Relaxed structures from a DFT study of an O vacancy near the interface of Al2O3 on Al0.25Ga0.75N(0001)

They can include metastable forms and reference structures, such as a clean host or a free molecule. Learned potentials proposed many of the starting structures, and made any amorphous part.

A periodic cell (Al71Ga56H4N75O78, charge +1, net moment 1 μB), relaxed in r2SCAN:
284
Lattice="11.4785 0 0 -0.4415 11.47 0 -0.3357 -0.4538 23.5157" pbc="T T T"
N 3.503 0.912 0.006
N 2.545 3.982 0.133
N 7.859 5.483 0.08
N 4.711 6.298 0.085
N 0.801 10.094 0.059
N 0.367 1.679 0.212
N 8.741 2.394 0.19
N 5.615 3.172 0.187
N 10.967 4.787 0.15
N 6.934 8.598 0.197
N 6.542 0.169 0.336
N 1.741 7.08 0.268
N 10.044 7.842 0.339
N 3.955 9.36 0.251
N 9.114 10.919 0.34
Ga 6.516 6.756 0.742
Al 5.176 1.436 0.792
Ga 2.186 2.176 0.754
Ga 10.496 2.997 0.784
Ga 7.407 3.731 0.775
Ga 4.325 4.524 0.774
Ga 1.242 5.257 0.819
Ga 9.579 6.005 0.831
Al 3.509 7.573 0.795
Ga 2.566 10.634 0.757
Ga 10.956 11.336 0.816
Al 8.291 0.713 0.909
Ga 0.364 8.349 0.851
Ga 8.67 9.087 0.918
Al 5.675 9.835 0.87
N 5.172 1.385 2.707
N 2.16 2.167 2.716
N 10.525 2.967 2.727
N 7.414 3.727 2.735
N 4.32 4.501 2.728
N 6.522 6.794 2.715
N 3.408 7.56 2.701
N 2.553 10.674 2.717
N 8.244 0.682 2.781
N 1.249 5.304 2.763
N 9.619 6.013 2.777
N 0.402 8.307 2.79
N 8.73 9.089 2.829
N 5.666 9.893 2.753
N 10.952 11.37 2.756
Ga 5.638 3.199 3.33
Ga 3.871 9.361 3.337
Al 6.508 0.177 3.362
Al 3.443 0.927 3.359
Ga 0.373 1.693 3.37
Ga 8.748 2.468 3.383
Ga 2.556 3.978 3.352
Ga 10.959 4.748 3.39
Ga 7.834 5.517 3.37
Ga 4.756 6.295 3.352
Al 1.697 7.049 3.366
Ga 10.079 7.808 3.388
Ga 6.952 8.572 3.401
Ga 0.813 10.114 3.397
Ga 9.169 10.888 3.405
N 6.525 0.177 5.256
N 3.408 0.894 5.267
N 0.32 1.719 5.323
N 8.791 2.474 5.332
N 5.646 3.215 5.285
N 2.55 3.975 5.301
N 10.935 4.705 5.346
N 7.815 5.549 5.319
N 4.798 6.318 5.309
N 1.674 7.037 5.267
N 10.043 7.84 5.336
N 3.842 9.386 5.292
N 0.832 10.126 5.343
N 6.992 8.561 5.354
N 9.178 10.838 5.354
Ga 8.29 0.676 5.934
Ga 5.18 1.429 5.908
Ga 7.419 3.735 5.916
Ga 4.324 4.511 5.891
Ga 1.231 5.259 5.947
Ga 9.613 6.027 5.918
Al 6.532 6.809 5.909
Ga 3.433 7.584 5.915
Ga 0.356 8.326 5.934
Al 8.738 9.084 5.928
Ga 5.634 9.863 5.915
Al 2.557 10.628 5.928
Ga -0.082 -0.085 5.965
Ga 2.104 2.191 5.951
Al 10.514 2.957 5.953
N 4.274 4.498 7.833
N 6.534 6.811 7.795
N 8.756 9.098 7.824
N 2.574 10.606 7.829
N -0.051 -0.053 7.923
N 8.289 0.704 7.89
N 5.165 1.445 7.858
N 2.065 2.227 7.929
N 10.507 2.904 7.861
N 7.443 3.7 7.869
N 1.259 5.228 7.924
N 9.626 6.014 7.86
N 3.436 7.626 7.869
N 0.357 8.318 7.884
N 5.586 9.873 7.866
Ga 5.632 3.237 8.433
Ga 7.844 5.527 8.448
Ga 4.76 6.302 8.409
Ga 6.966 8.618 8.435
Ga 6.505 0.189 8.499
Ga 3.401 0.92 8.51
Al 0.338 1.687 8.539
Al 8.755 2.449 8.453
Al 2.577 3.971 8.474
Ga 10.916 4.721 8.492
Ga 1.685 7.053 8.503
Ga 10.065 7.798 8.493
Al 3.859 9.377 8.476
Ga 0.817 10.095 8.535
Ga 9.2 10.883 8.494
N 8.781 2.47 10.336
N 4.766 6.281 10.33
N 5.606 3.273 10.373
N 2.653 3.981 10.388
N 7.816 5.543 10.395
N 10.071 7.769 10.441
N 6.942 8.695 10.372
N 3.856 9.414 10.379
N 9.217 10.885 10.443
N 6.462 0.201 10.467
N 3.373 0.889 10.487
N 0.309 1.682 10.492
N 10.883 4.698 10.466
N 1.696 7.029 10.482
N 0.859 10.049 10.506
Ga 7.412 3.724 10.885
Ga 1.237 5.202 10.883
Ga 6.504 6.862 10.937
Ga 8.283 0.688 11.045
Ga 5.129 1.515 11.02
Al 10.463 2.933 11.023
Al 4.381 4.564 10.97
Ga 3.495 7.595 10.976
Ga 8.75 9.108 10.985
Al 5.601 9.901 10.985
Ga 2.09 2.229 11.053
Ga 9.549 6.016 11.124
Ga 0.346 8.261 11.133
Al 2.557 10.604 11.122
Ga -0.059 -0.183 11.172
H 8.31 0.716 12.578
O 7.352 3.404 12.725
O 4.724 4.758 12.738
O 1.156 4.989 12.722
O 6.575 7.315 12.714
O 5.345 9.873 12.731
O 4.738 2.032 12.848
O 3.85 7.463 12.79
O 9.051 8.955 12.815
O 10.413 2.978 12.855
O 2.6 10.806 12.937
O 1.88 2.423 12.988
O 9.012 6.124 12.954
O 0.241 7.883 13.045
O -0.25 10.715 12.981
Al 8.126 7.64 13.527
Al 5.695 3.401 13.58
Al 0.527 3.541 13.638
Al 8.765 2.84 13.703
Al 5.309 8.256 13.694
Al 3.972 6.008 13.804
Al 0.847 6.38 13.775
Al 4.188 10.689 13.823
Al 10.567 9.183 13.919
Al 3.331 2.185 13.987
Al 1.127 11.171 14.18
O 8.666 1.271 14.577
O -0.366 5.395 14.613
Al 9.349 5.717 14.687
O 2.397 6.155 14.672
O 6.949 8.542 14.746
O 5.522 0.395 14.801
O 4.15 3.559 14.863
O 5.098 6.733 14.919
O 4.254 9.283 14.886
O 0.371 0.816 14.998
O 6.707 2.903 15.016
O 9.068 3.953 15.024
O 9.625 7.591 14.961
O 3.054 0.765 15.055
O 0.741 9.681 15.133
O 9.452 10.163 15.108
Al 10.115 0.413 15.204
Al 7.035 1.086 15.395
O 0.813 3.359 15.392
O 7.563 5.881 15.398
Al 7.971 9.532 15.831
Al 7.525 4.174 16.016
Al 6.499 7.208 16.001
Al 4.511 0.769 16.325
Al -0.15 4.743 16.322
Al 2.344 6.357 16.438
O 7.241 11.007 16.383
Al 0.426 1.922 16.456
Al 4.372 3.935 16.598
Al 4.025 9.021 16.585
O 10.218 1.268 16.73
O 2.492 8.107 16.734
Al 9.655 7.497 16.822
Al 0.978 9.128 16.774
O 9.703 5.701 16.89
O 0.739 6.094 16.91
O 6.159 1.368 17.009
O 7.989 8.145 16.959
O 6.003 4.463 17.096
O 3.867 2.323 17.18
O 5.296 7.903 17.232
O 3.309 5.171 17.336
O 10.802 8.767 17.311
O 3.936 10.692 17.282
O -0.308 3.394 17.528
O 8.311 3.627 17.653
Al 7.142 0.278 17.908
O 1.383 1.219 17.862
Al 9.572 2.367 17.934
O 1.554 9.808 18.362
Al 2.808 2.056 18.499
Al 9.186 5.447 18.633
O 8.442 1.12 18.66
Al 6.736 3.913 18.666
O 9.747 7.197 18.956
Al 5.046 7.552 18.976
Al 10.222 9.157 19.006
Al 1.448 -0.154 19.135
O 2.069 3.55 19.115
O 5.868 10.729 19.076
O 3.743 8.777 19.222
O 8.629 10.028 19.182
Al 4.047 10.607 19.195
O -0.687 10.894 19.199
Al 0.214 3.393 19.345
Al 2.877 5.256 19.256
O 3.275 0.571 19.411
O 1.651 6.594 19.363
O 10.536 2.049 19.456
O 10.697 4.899 19.479
Al 1.966 8.386 19.533
Al 9.797 0.373 19.57
O 7.702 5.114 19.589
O 4.455 6.037 19.579
Al 7.061 9.612 19.726
Al -0.141 6.623 19.769
O 6.501 8.002 19.791
O 0.135 8.472 19.994
O 1.567 -0.312 21.031
O 3.96 10.594 21.142
O 0.549 3.496 21.209
O 2.94 4.997 21.157
O 9.283 0.52 21.301
O 6.718 1.975 21.278
O 2.073 8.624 21.344
O 3.579 2.277 21.402
Al 3.194 0.432 21.543
O 8.956 3.741 21.495
O 5.783 4.585 21.471
Al 7.576 5.022 21.533
O 10.811 6.273 21.494
O 7.203 9.693 21.495
Al 4.458 5.831 21.576
O 7.994 6.827 21.617
O 4.838 7.634 21.619
O 9.983 9.182 21.613
Al 0.473 9.523 21.638
Al 8.354 2.025 21.821
Al 5.334 2.842 21.819
Al 2.254 3.525 21.783
Al 10.608 4.446 21.78
Al 6.618 8.003 21.771
Al 3.69 8.976 21.905
Al 9.604 7.447 22.033
Al 8.724 10.385 22.041
H 0.027 1.205 22.706
H 6.235 -0.291 22.826
H 1.365 6.63 22.764

A periodic cell (Al71Ga56H4N75O78, charge +1, net moment 1 μB), relaxed in r2SCAN:
284
Lattice="11.4785 0 0 -0.4415 11.47 0 -0.3357 -0.4538 23.5157" pbc="T T T"
N 3.508 0.907 0
N 2.554 3.995 0.106
N 10.965 4.789 0.128
N 7.854 5.487 0.073
N 0.804 10.092 0.06
N 0.368 1.681 0.201
N 8.739 2.398 0.17
N 5.615 3.176 0.169
N 4.715 6.285 0.184
N 6.924 8.592 0.189
N 3.957 9.342 0.241
N 6.543 0.166 0.33
N 1.745 7.081 0.27
N 10.048 7.843 0.33
N 9.118 10.92 0.333
Ga 2.188 2.18 0.734
Al 5.179 1.434 0.784
Ga 10.495 3 0.77
Ga 7.409 3.728 0.766
Ga 4.317 4.487 0.811
Ga 1.238 5.254 0.807
Ga 9.586 6.004 0.823
Ga 6.545 6.764 0.784
Al 3.495 7.582 0.836
Ga 2.569 10.631 0.752
Ga 10.96 11.337 0.813
Al 8.293 0.715 0.899
Ga 0.363 8.352 0.856
Ga 8.672 9.089 0.908
Al 5.672 9.835 0.868
N 5.175 1.387 2.701
N 2.162 2.17 2.702
N 10.525 2.968 2.715
N 7.414 3.727 2.728
N 4.32 4.493 2.748
N 6.527 6.795 2.736
N 3.406 7.561 2.723
N 2.557 10.673 2.713
N 8.245 0.682 2.772
N 1.25 5.302 2.755
N 9.619 6.012 2.769
N 0.401 8.305 2.792
N 8.729 9.088 2.82
N 5.665 9.892 2.751
N 10.953 11.371 2.752
Ga 5.644 3.193 3.342
Ga 3.872 9.366 3.35
Al 6.511 0.177 3.36
Al 3.443 0.929 3.353
Ga 0.373 1.695 3.364
Ga 8.75 2.468 3.38
Ga 2.55 3.974 3.36
Ga 10.959 4.746 3.388
Ga 7.841 5.511 3.379
Ga 4.757 6.292 3.366
Al 1.691 7.045 3.376
Ga 10.077 7.808 3.389
Ga 6.956 8.578 3.412
Ga 0.815 10.114 3.398
Ga 9.17 10.888 3.402
N 6.527 0.176 5.253
N 3.408 0.895 5.262
N 0.32 1.72 5.318
N 8.792 2.473 5.329
N 5.65 3.213 5.291
N 2.549 3.974 5.305
N 10.935 4.704 5.344
N 7.817 5.546 5.324
N 4.8 6.316 5.316
N 1.672 7.034 5.272
N 10.042 7.837 5.335
N 3.843 9.387 5.299
N 0.833 10.125 5.342
N 6.994 8.56 5.359
N 9.178 10.837 5.35
Ga 8.292 0.676 5.936
Ga 5.18 1.427 5.912
Ga 7.422 3.732 5.927
Ga 4.325 4.507 5.899
Ga 9.615 6.026 5.926
Al 6.535 6.807 5.918
Ga 3.433 7.582 5.921
Ga 0.355 8.326 5.938
Al 8.741 9.084 5.934
Ga 5.637 9.865 5.922
Al 2.556 10.63 5.931
Ga -0.082 -0.085 5.965
Ga 2.103 2.189 5.955
Al 10.513 2.956 5.956
Ga 1.229 5.256 5.956
N 4.276 4.495 7.837
N 6.538 6.806 7.802
N 8.759 9.096 7.828
N 2.574 10.606 7.829
N -0.051 -0.052 7.921
N 8.291 0.704 7.891
N 5.166 1.445 7.859
N 2.065 2.227 7.929
N 10.506 2.903 7.865
N 7.445 3.698 7.877
N 1.258 5.226 7.929
N 9.625 6.012 7.866
N 3.438 7.624 7.872
N 0.355 8.316 7.886
N 5.589 9.873 7.868
Ga 5.634 3.236 8.444
Ga 4.763 6.299 8.417
Ga 6.969 8.616 8.441
Ga 6.507 0.191 8.505
Ga 3.402 0.92 8.515
Al 0.337 1.687 8.544
Al 8.755 2.446 8.467
Al 2.579 3.969 8.481
Ga 10.914 4.719 8.505
Ga 7.847 5.523 8.468
Ga 1.685 7.053 8.508
Ga 10.065 7.793 8.505
Al 3.86 9.378 8.476
Ga 0.815 10.095 8.537
Ga 9.201 10.882 8.499
N 4.77 6.279 10.336
N 8.779 2.465 10.351
N 5.608 3.272 10.382
N 2.657 3.981 10.392
N 7.818 5.536 10.415
N 6.944 8.693 10.375
N 3.858 9.415 10.375
N 9.219 10.881 10.444
N 6.463 0.203 10.467
N 3.374 0.891 10.487
N 0.308 1.681 10.495
N 10.881 4.696 10.476
N 1.697 7.03 10.483
N 10.069 7.761 10.452
N 0.858 10.048 10.504
Ga 7.41 3.716 10.915
Ga 1.239 5.201 10.884
Ga 5.13 1.516 11.032
Al 10.462 2.93 11.037
Al 4.385 4.563 10.985
Ga 6.507 6.861 10.952
Ga 3.498 7.597 10.975
Ga 8.752 9.106 10.993
Al 5.603 9.903 10.982
Ga 8.284 0.679 11.061
Ga 2.089 2.229 11.06
Ga 0.345 8.261 11.14
Al 2.557 10.603 11.116
Ga -0.058 -0.185 11.178
Ga 9.547 6.01 11.161
H 8.316 0.673 12.593
O 1.162 4.994 12.719
O 6.593 7.32 12.725
O 5.352 9.884 12.725
O 7.343 3.38 12.755
O 4.735 4.763 12.75
O 3.865 7.472 12.784
O 9.06 8.956 12.818
O 4.741 2.034 12.857
O 10.411 2.982 12.865
O 2.599 10.802 12.922
O 1.875 2.427 12.987
O 9.011 6.108 12.996
O 0.237 7.885 13.047
O -0.245 10.716 12.983
Al 8.15 7.64 13.545
Al 5.696 3.403 13.622
Al 0.521 3.558 13.646
Al 8.771 2.861 13.733
Al 5.322 8.27 13.69
Al 3.98 6.023 13.803
Al 0.839 6.381 13.773
Al 4.187 10.707 13.808
Al 10.565 9.188 13.933
Al 3.323 2.181 13.985
Al 1.129 11.168 14.183
O 8.66 1.284 14.59
O -0.359 5.38 14.608
O 2.398 6.166 14.659
O 6.956 8.551 14.75
O 5.532 0.394 14.799
Al 9.342 5.709 14.768
O 4.143 3.554 14.858
O 5.096 6.756 14.925
O 4.246 9.296 14.862
O 3.063 0.739 15.032
O 0.381 0.811 15.015
O 9.605 7.604 14.978
O 6.681 2.927 15.093
O 9.05 3.95 15.055
O 0.749 9.673 15.133
O 9.457 10.181 15.109
Al 10.116 0.433 15.223
Al 7.032 1.097 15.416
O 0.834 3.357 15.388
O 7.541 5.858 15.493
Al 7.983 9.541 15.838
Al 6.506 7.223 16.002
Al 7.524 4.152 16.161
Al 4.511 0.746 16.32
Al -0.128 4.745 16.327
Al 2.345 6.353 16.421
O 7.256 11.018 16.399
Al 0.453 1.928 16.472
Al 4.019 9.025 16.548
Al 4.376 3.892 16.593
O 10.238 1.289 16.745
O 2.503 8.1 16.733
O 9.745 5.707 16.831
Al 0.979 9.118 16.774
O 0.747 6.113 16.918
Al 9.645 7.489 16.874
O 6.133 1.343 17.021
O 7.981 8.165 16.975
O 3.837 2.286 17.145
O 5.955 4.487 17.205
O 5.306 7.949 17.219
O 3.272 5.124 17.301
O 10.8 8.78 17.306
O 3.921 10.669 17.285
O -0.22 3.392 17.542
O 8.477 3.724 17.679
Al 7.144 0.295 17.921
O 1.412 1.207 17.884
Al 9.579 2.383 17.953
O 1.564 9.787 18.375
Al 2.847 2.047 18.521
Al 9.089 5.281 18.553
O 8.457 1.118 18.665
O 9.724 7.151 18.886
Al 5.066 7.594 18.941
Al 5.975 4.61 19.026
Al 10.223 9.15 18.994
Al 1.455 -0.164 19.133
O 5.863 10.725 19.079
O 2.096 3.531 19.161
Al 2.924 5.213 19.206
O 8.638 10.023 19.201
Al 4.042 10.583 19.19
O -0.678 10.881 19.204
Al 0.227 3.39 19.341
O 4.668 5.917 19.318
O 3.735 8.732 19.258
O 3.297 0.552 19.433
O 1.688 6.549 19.368
O 10.56 2.041 19.469
O 10.641 4.86 19.478
Al 1.944 8.351 19.532
Al 9.812 0.373 19.563
O 7.569 5.185 19.599
Al -0.179 6.58 19.702
Al 7.066 9.629 19.735
O 6.489 8.022 19.81
O 0.121 8.424 19.966
O 1.57 -0.33 21.032
O 3.051 5.021 21.119
O 3.96 10.556 21.147
O 0.571 3.539 21.202
O 9.284 0.523 21.296
O 6.709 1.977 21.264
O 2.05 8.597 21.346
O 3.57 2.265 21.407
O 5.778 4.61 21.438
Al 3.196 0.412 21.534
O 8.945 3.757 21.474
Al 7.602 5.043 21.531
O 10.811 6.275 21.463
O 7.204 9.693 21.506
O 8.006 6.843 21.623
O 4.816 7.557 21.592
O 10 9.188 21.61
Al 0.466 9.513 21.635
Al 2.28 3.549 21.741
Al 10.605 4.459 21.746
Al 8.348 2.031 21.792
Al 5.318 2.821 21.791
Al 4.462 5.806 21.824
Al 6.618 7.997 21.763
Al 3.673 8.939 21.891
Al 9.623 7.452 22.021
Al 8.732 10.389 22.033
H 0.024 1.202 22.695
H 6.235 -0.299 22.82
H 1.366 6.651 22.766

A periodic cell (Al71Ga56H4N75O78, charge +2), relaxed in r2SCAN:
284
Lattice="11.4785 0 0 -0.4415 11.47 0 -0.3357 -0.4538 23.5157" pbc="T T T"
N 7.842 5.471 0.032
N 2.564 3.987 0.092
N 10.972 4.78 0.12
N 4.736 6.261 0.125
N 0.805 10.088 0.059
N 0.37 1.673 0.193
N 8.739 2.39 0.154
N 5.629 3.173 0.164
N 6.925 8.589 0.187
N 3.965 9.337 0.228
N 6.545 0.163 0.322
N 1.754 7.072 0.256
N 10.053 7.837 0.33
N 9.116 10.914 0.329
Ga 2.187 2.173 0.734
Ga 2.572 10.625 0.749
Al 5.181 1.423 0.787
Ga 10.499 2.99 0.766
Ga 7.424 3.717 0.772
Ga 4.32 4.482 0.806
Ga 1.245 5.248 0.805
Ga 9.593 5.998 0.814
Ga 6.548 6.761 0.774
Al 3.508 7.57 0.812
Ga 10.96 11.331 0.815
Al 8.296 0.709 0.898
Ga 0.372 8.345 0.857
Ga 8.677 9.085 0.912
Al 5.675 9.832 0.869
N 5.179 1.384 2.694
N 2.166 2.165 2.695
N 10.527 2.962 2.707
N 7.419 3.723 2.72
N 4.326 4.489 2.734
N 1.255 5.295 2.747
N 6.532 6.787 2.719
N 3.417 7.55 2.701
N 5.67 9.887 2.747
N 2.563 10.668 2.705
N 10.956 11.365 2.749
N 8.248 0.679 2.768
N 9.619 6.005 2.755
N 0.409 8.299 2.788
N 8.733 9.083 2.818
Ga 5.649 3.189 3.342
Ga 3.877 9.357 3.345
Al 6.515 0.172 3.361
Al 3.447 0.923 3.352
Ga 0.376 1.69 3.364
Ga 8.755 2.462 3.382
Ga 2.555 3.969 3.359
Ga 10.963 4.74 3.384
Ga 7.845 5.506 3.38
Ga 4.763 6.286 3.365
Al 1.701 7.039 3.369
Ga 10.082 7.801 3.386
Ga 6.96 8.572 3.41
Ga 0.82 10.11 3.397
Ga 9.173 10.884 3.404
N 6.531 0.173 5.251
N 3.414 0.891 5.258
N 0.324 1.718 5.314
N 8.795 2.471 5.326
N 5.655 3.211 5.286
N 2.555 3.971 5.301
N 10.939 4.702 5.338
N 7.821 5.542 5.319
N 4.806 6.312 5.311
N 1.68 7.03 5.265
N 10.047 7.832 5.33
N 3.847 9.381 5.292
N 0.838 10.121 5.338
N 9.182 10.834 5.349
N 6.997 8.555 5.355
Ga 8.295 0.673 5.937
Ga 5.185 1.424 5.913
Ga 7.426 3.729 5.929
Ga 4.33 4.504 5.9
Ga 9.619 6.022 5.926
Al 6.54 6.802 5.92
Ga 3.438 7.578 5.921
Ga 0.361 8.321 5.935
Al 8.745 9.079 5.931
Ga 5.64 9.861 5.92
Al 2.562 10.626 5.928
Ga -0.077 -0.088 5.963
Ga 2.109 2.186 5.954
Al 10.517 2.954 5.956
Ga 1.234 5.253 5.953
N 4.282 4.494 7.837
N 6.543 6.802 7.803
N 8.764 9.092 7.824
N 2.581 10.605 7.827
N -0.044 -0.054 7.918
N 8.295 0.704 7.891
N 5.171 1.446 7.86
N 2.071 2.226 7.928
N 10.508 2.902 7.864
N 7.448 3.696 7.878
N 1.263 5.224 7.927
N 9.628 6.008 7.864
N 3.443 7.622 7.872
N 0.36 8.313 7.883
N 5.594 9.872 7.867
Ga 5.639 3.235 8.449
Ga 4.768 6.297 8.42
Ga 6.974 8.613 8.438
Ga 6.512 0.191 8.505
Ga 3.409 0.919 8.514
Al 0.342 1.687 8.539
Al 8.757 2.446 8.47
Al 2.584 3.969 8.48
Ga 10.918 4.718 8.503
Ga 7.851 5.519 8.471
Ga 1.69 7.051 8.506
Ga 10.07 7.789 8.502
Al 3.865 9.377 8.476
Ga 0.822 10.093 8.532
Ga 9.206 10.88 8.492
N 4.774 6.278 10.341
N 8.78 2.467 10.359
N 5.612 3.273 10.39
N 2.661 3.982 10.394
N 7.821 5.531 10.422
N 6.949 8.691 10.373
N 3.863 9.417 10.377
N 9.226 10.882 10.435
N 6.469 0.206 10.47
N 3.382 0.893 10.489
N 0.313 1.685 10.492
N 10.884 4.696 10.476
N 1.701 7.029 10.485
N 10.072 7.755 10.452
N 0.866 10.048 10.5
Ga 7.411 3.714 10.929
Ga 1.241 5.201 10.882
Ga 5.136 1.518 11.04
Al 10.465 2.931 11.032
Al 4.388 4.563 10.991
Ga 6.512 6.86 10.952
Ga 3.502 7.598 10.973
Ga 8.758 9.107 10.979
Al 5.611 9.904 10.975
Ga 8.291 0.676 11.061
Ga 2.096 2.23 11.053
Ga 0.349 8.261 11.131
Al 2.563 10.607 11.118
Ga -0.051 -0.179 11.159
Ga 9.548 6.006 11.165
H 8.336 0.664 12.593
O 1.15 4.991 12.719
O 6.604 7.317 12.728
O 5.372 9.884 12.721
O 7.34 3.381 12.783
O 4.73 4.763 12.763
O 3.874 7.478 12.784
O 9.075 8.965 12.808
O 4.748 2.047 12.875
O 10.417 2.987 12.867
O 2.613 10.828 12.931
O 1.886 2.423 12.985
O 9 6.095 13.015
O 0.232 7.894 13.05
O -0.228 10.733 12.967
Al 8.167 7.651 13.533
Al 5.697 3.417 13.642
Al 0.537 3.542 13.631
Al 8.787 2.876 13.73
Al 5.332 8.269 13.681
Al 3.98 6.031 13.803
Al 0.83 6.383 13.764
Al 4.208 10.706 13.794
Al 10.585 9.228 13.897
Al 3.329 2.196 13.995
Al 1.136 11.195 14.176
O 8.639 1.306 14.591
O -0.362 5.411 14.63
O 2.394 6.171 14.65
O 6.957 8.546 14.749
O 5.522 0.402 14.803
Al 9.335 5.708 14.793
O 4.138 3.567 14.891
O 5.093 6.757 14.935
O 4.255 9.3 14.853
O 0.36 0.827 14.986
O 9.542 7.59 14.987
O 3.045 0.779 15.066
O 9.031 3.954 15.072
O 0.753 9.699 15.125
O 9.464 10.185 15.087
Al 10.098 0.44 15.205
O 6.638 2.953 15.16
Al 7.021 1.102 15.423
O 0.833 3.361 15.378
O 7.487 5.819 15.649
Al 7.993 9.542 15.82
Al 6.498 7.248 16.013
Al 7.537 4.116 16.228
Al 4.507 0.746 16.324
Al -0.105 4.742 16.322
Al 0.435 1.924 16.444
Al 2.361 6.353 16.407
O 7.268 11.02 16.38
Al 4.005 9.034 16.531
Al 4.397 3.88 16.626
O 10.226 1.286 16.732
O 2.494 8.103 16.721
O 9.777 5.718 16.827
Al 0.975 9.13 16.76
Al 9.624 7.499 16.868
O 6.132 1.317 17.037
O 0.795 6.059 16.968
O 7.971 8.195 16.991
O 3.866 2.29 17.204
O 5.286 7.96 17.223
O 3.308 5.142 17.309
O 10.8 8.774 17.29
O 3.906 10.67 17.284
O -0.215 3.379 17.536
O 5.929 4.332 17.466
O 8.515 3.731 17.716
Al 7.162 0.267 17.913
O 1.381 1.179 17.854
Al 9.593 2.37 17.957
O 1.553 9.788 18.366
Al 2.787 2.013 18.487
Al 9.165 5.293 18.534
O 8.46 1.111 18.663
O 9.739 7.156 18.881
Al 5.037 7.639 18.94
Al 10.221 9.145 18.981
Al 1.439 -0.176 19.131
O 2.115 3.526 19.13
O 5.865 10.699 19.065
Al 6.08 4.861 19.152
Al 2.867 5.24 19.172
O 8.637 10.015 19.193
Al 4.04 10.595 19.181
O -0.687 10.873 19.199
Al 0.235 3.382 19.332
O 4.649 5.943 19.324
O 3.716 8.753 19.267
O 3.274 0.554 19.425
O 1.687 6.577 19.383
O 10.572 2.031 19.471
O 10.688 4.868 19.471
Al 1.929 8.376 19.536
Al 9.808 0.363 19.563
O 7.69 5.249 19.626
Al -0.17 6.594 19.709
Al 7.07 9.601 19.718
O 6.489 7.99 19.794
O 0.115 8.436 19.971
O 1.562 -0.325 21.029
O 3.059 5.001 21.072
O 3.963 10.568 21.136
O 6.722 1.999 21.205
O 0.594 3.529 21.188
O 5.779 4.553 21.189
O 9.279 0.514 21.29
O 2.048 8.612 21.346
O 3.61 2.272 21.372
Al 3.191 0.407 21.528
O 8.975 3.744 21.462
Al 7.669 5.044 21.55
O 10.81 6.272 21.462
O 7.199 9.683 21.489
O 8.009 6.851 21.636
O 4.816 7.556 21.571
O 9.997 9.19 21.613
Al 0.459 9.519 21.643
Al 2.295 3.542 21.737
Al 10.633 4.452 21.745
Al 8.358 2.024 21.778
Al 5.334 2.772 21.821
Al 4.46 5.803 21.767
Al 6.62 7.999 21.774
Al 3.674 8.948 21.883
Al 9.63 7.458 22.026
Al 8.724 10.382 22.032
H 0.027 1.19 22.687
H 6.236 -0.314 22.812
H 1.363 6.645 22.752
N 3.176 0.454 23.502
